Relaxed structures from a DFT study of gaseous RuCl(CO)3; name: tricarbonylchlororuthenium

They can include metastable forms and fragments. An ion may have rearranged or come apart. Learned potentials proposed many of the starting structures.

The neutral form of RuCl(CO)3 (3 C, 1 Cl, 3 O and 1 Ru atoms, doublet), relaxed in ωB97X-D3(BJ):
8
pbc="F F F"
Ru -0.124 0.025 -0.226
Cl -1.258 0.233 -2.272
C 1.258 -0.999 -1.194
O 2.036 -1.581 -1.767
C -1.587 1.066 0.595
O -2.433 1.662 1.043
C 0.78 -0.149 1.414
O 1.328 -0.256 2.408

The cation of RuCl(CO)3 (3 C, 1 Cl, 3 O and 1 Ru atoms, charge +1, singlet), relaxed in ωB97X-D3(BJ):
8
pbc="F F F"
Ru 0.434 0.722 -0.097
Cl 2.552 1.268 0.101
C -1.506 0.862 -0.421
O -2.606 0.973 -0.611
C 0.491 -0.854 -1.101
O 0.572 -1.803 -1.694
C 0.106 -0.281 1.445
O -0.044 -0.888 2.378

The anion of RuCl(CO)3 (3 C, 1 Cl, 3 O and 1 Ru atoms, charge -1, singlet), relaxed in ωB97X-D3(BJ):
8
pbc="F F F"
Ru -0.145 0.227 -0.437
Cl -1.58 -0.064 -2.34
C 1.092 -1.109 -0.977
O 1.771 -2.025 -1.138
C -1.57 0.554 0.774
O -2.38 0.569 1.594
C 1.029 0.744 0.86
O 1.783 1.104 1.664
